Relaxed surfaces of Mg2ZnS3 (Cc)

Miller indices refer to the conventional cell with roughly a = 6.9 Å, b = 11.9 Å, c = 6.9 Å, beta = 109.4°. A slab's termination, or an adsorbate's site, needn't be the most stable one. Unless it was free, the lattice is the bulk crystal's, which may come from another functional.

A (010) slab (8 Mg, 12 S and 4 Zn atoms), relaxed in r2SCAN:
24
Lattice="6.8117 0 0 -2.2564 6.4366 0 0 0 24.315" pbc="T T F"
S 0.067 2.449 7.086
S 2.27 5.578 7.135
Mg 6.641 0.134 7.56
Zn 2.011 3.411 7.66
Mg -1.072 3.187 9.091
Mg 1.203 6.406 9.146
S 3.431 2.409 9.156
S -1.094 5.611 9.308
S 0.04 2.323 11.125
Mg 2.33 3.182 11.211
S 2.373 5.647 11.202
Zn -2.202 6.413 11.238
Mg -1.076 3.182 13.104
S -1.032 5.647 13.113
Zn 1.203 6.413 13.077
S 3.446 2.323 13.19
S 2.312 5.611 15.007
S 0.025 2.409 15.159
Mg 2.334 3.187 15.224
Mg -2.203 6.406 15.169
Zn 5.417 3.411 16.655
Mg 3.235 0.134 16.755
S 3.473 2.449 17.229
S -1.136 5.578 17.18

A (33-1) slab (24 Mg, 36 S and 12 Zn atoms), relaxed in r2SCAN with the first 24 atoms held:
72
Lattice="6.8297 0 0 -0.0301 19.2846 0 0 0 24.2889" pbc="T T F"
Mg 0.835 0.011 11.148
S 0.814 2.449 11.1
S 5.34 18.433 11.117
Mg 3.129 3.228 11.169
S 3.094 5.669 11.207
Mg 5.408 6.442 11.173
S 5.387 8.883 11.219
Mg 0.879 9.654 11.182
S 0.926 12.091 11.172
Zn 3.144 12.86 11.176
S 3.183 15.219 11.184
Zn 5.371 16.074 11.151
Mg 4.283 0.019 13.143
S 6.63 5.668 13.142
Zn 2.019 6.437 13.146
Zn 4.246 9.651 13.121
S 4.215 12.01 13.087
Mg 6.51 12.873 13.118
S 6.489 15.31 13.069
Mg 1.974 16.089 13.139
S 4.262 2.46 13.189
Mg 6.584 3.231 13.152
S 2.058 8.796 13.154
S 1.939 18.531 13.177
S 0.801 2.547 7.149
S 3.206 5.696 7.123
S 0.71 11.989 7.122
S 3.01 15.281 7.094
S 5.406 8.809 7.166
S 5.277 18.596 7.157
Mg 2.981 3.383 7.546
Mg 2.823 12.976 7.539
Mg 0.605 0.243 7.586
Mg 5.087 16.282 7.576
Zn 5.158 6.631 7.691
Zn 0.51 9.825 7.681
Zn 6.578 3.203 9.102
Mg 2 6.411 9.098
Zn 4.296 19.276 9.14
S 4.37 2.356 9.226
S 6.533 5.566 9.174
S 1.955 8.845 9.151
Mg 4.265 9.63 9.152
Mg 6.537 12.849 9.161
S 6.514 15.297 9.244
Mg 2.007 16.059 9.153
S 2.056 18.511 9.195
S 4.233 12.064 9.255
S 3.12 5.559 15.036
S 5.409 8.875 15.022
S 0.93 2.358 15.126
Mg 5.412 6.432 15.148
S 0.855 12.088 15.122
S 3.119 15.319 15.144
S 5.457 18.543 15.122
Zn 0.899 -0.001 15.166
Zn 3.146 3.199 15.16
Mg 0.897 9.637 15.186
Mg 3.162 12.878 15.184
Mg 5.43 16.109 15.166
Zn 6.299 13.115 16.619
Zn 1.655 16.286 16.603
Mg 3.959 0.208 16.715
Mg 6.285 3.385 16.748
Mg 1.767 6.583 16.75
Mg 4.092 9.859 16.768
S 1.828 18.469 17.116
S 4.12 2.518 17.152
S 6.466 5.687 17.195
S 1.99 8.886 17.207
S 4.344 12.176 17.179
S 6.556 15.284 17.157

A (101) slab (24 Mg, 36 S and 12 Zn atoms), relaxed in r2SCAN with the first 24 atoms held:
72
Lattice="11.1203 0 0 0 11.8346 0 0 0 24.2943" pbc="T T F"
S 1.399 0.998 11.103
S 6.959 4.919 11.103
S 6.953 0.92 11.22
Mg 5.543 2.925 11.162
Mg 11.103 2.993 11.162
S 1.393 4.998 11.22
Mg 5.547 6.907 11.156
Zn 11.106 6.878 11.169
S 1.33 8.803 11.159
S 6.89 8.949 11.159
Mg 11.107 10.844 11.156
Zn 5.546 10.874 11.169
Mg 2.764 0.99 13.127
Zn 8.323 0.961 13.14
S 9.667 2.886 13.13
S 4.107 3.032 13.13
Mg 8.324 4.927 13.127
Zn 2.763 4.957 13.14
S 9.737 6.916 13.074
Mg 2.76 8.842 13.133
Mg 8.32 8.91 13.133
S 4.177 10.836 13.074
S 4.171 6.837 13.192
S 9.731 10.915 13.192
S 6.991 0.991 7.082
S 1.431 4.926 7.082
S 6.956 8.816 7.11
S 1.396 8.936 7.11
S 1.491 0.902 7.19
S 7.051 5.016 7.19
Mg 0.284 2.922 7.532
Mg 5.845 2.995 7.532
Mg 0.24 6.909 7.539
Mg 5.801 10.843 7.539
Zn 5.941 6.907 7.684
Zn 0.381 10.845 7.684
Zn 2.74 0.97 9.147
Mg 8.296 0.99 9.117
Mg 2.735 4.927 9.117
Zn 8.3 4.947 9.147
S 4.172 6.907 9.139
Mg 2.745 8.899 9.124
Mg 8.305 8.853 9.124
S 9.732 10.845 9.139
S 4.099 2.899 9.181
S 9.659 3.018 9.181
S 9.698 6.843 9.279
S 4.138 10.909 9.279
S 6.942 0.991 15.028
S 1.382 4.926 15.028
S 1.349 0.922 15.142
S 6.909 4.996 15.142
Mg 11.087 6.908 15.137
S 6.871 8.805 15.11
S 1.311 8.947 15.11
Mg 5.527 10.844 15.137
Mg 11.081 2.945 15.169
Mg 5.521 2.973 15.169
Zn 5.491 6.891 15.191
Zn 11.051 10.861 15.191
Zn 3.106 0.968 16.616
Zn 8.666 4.95 16.616
Mg 8.635 1.01 16.726
Mg 3.075 4.907 16.726
Mg 8.611 8.829 16.765
Mg 3.05 8.923 16.765
S 4.249 6.916 17.146
S 9.809 10.836 17.146
S 4.168 2.864 17.176
S 9.728 3.054 17.176
S 9.774 6.818 17.174
S 4.214 10.933 17.174

A (13-3) slab (24 Mg, 36 S and 12 Zn atoms), relaxed in r2SCAN with the first 24 atoms held:
72
Lattice="11.8189 0 0 -3.9431 11.1547 0 0 0 24.3044" pbc="T T F"
Mg 8.388 0.678 11.147
S 2.486 4.836 11.096
S -1.502 10.496 11.147
Zn 0.54 0.715 11.182
Mg 4.461 0.709 11.166
S -1.488 4.936 11.159
S 6.481 4.891 11.241
Mg 0.541 6.304 11.181
Mg 4.455 6.281 11.162
Zn 8.392 6.256 11.157
S 2.474 10.374 11.174
S 6.497 10.516 11.169
S 0.512 2.01 13.142
S 8.356 2.132 13.115
S 4.536 2.152 13.136
Mg 2.484 3.469 13.115
Mg 10.376 3.5 13.134
S 8.401 7.626 13.064
S 4.427 7.727 13.127
Zn 2.487 9.047 13.125
Mg -1.449 9.072 13.13
Mg 6.456 9.094 13.149
Zn 6.454 3.506 13.15
S 0.577 7.682 13.209
S 2.47 4.714 7.142
S -1.518 4.867 7.125
S 6.487 4.882 7.141
S -1.47 10.401 7.074
S 6.379 10.446 7.122
S 2.551 10.36 7.216
Mg 4.469 0.404 7.544
Mg 4.434 5.979 7.54
Mg 0.514 0.463 7.561
Mg 0.517 5.984 7.561
Zn 8.404 0.292 7.685
Zn 8.4 5.908 7.698
S 8.385 2.058 9.144
Zn 2.483 3.512 9.125
Mg 10.357 3.509 9.133
Mg -1.467 9.083 9.101
Mg 6.422 9.089 9.132
S 4.417 2.157 9.187
Mg 6.436 3.532 9.15
S 8.385 7.613 9.23
S 0.576 7.743 9.197
S 4.4 7.721 9.193
Zn 2.495 9.107 9.167
S 0.568 2.138 9.29
S 2.498 10.441 15.018
S 6.435 4.836 15.071
S -1.359 4.947 15.112
S 2.439 4.944 15.09
Mg 8.412 6.277 15.142
S -1.486 10.529 15.102
Zn 0.531 0.733 15.173
Mg 4.489 0.742 15.159
Mg 8.404 0.729 15.161
Zn 0.542 6.348 15.188
Mg 4.472 6.303 15.159
S 6.493 10.499 15.155
Zn 6.44 3.131 16.6
Zn 6.458 8.729 16.615
Mg 2.51 3.203 16.744
Mg 2.524 8.746 16.71
Mg 10.386 3.199 16.759
Mg -1.471 8.783 16.753
S 0.541 1.958 17.14
S 4.546 2.079 17.179
S 8.339 2.087 17.167
S 0.524 7.566 17.157
S 8.333 7.627 17.154
S 4.566 7.656 17.168
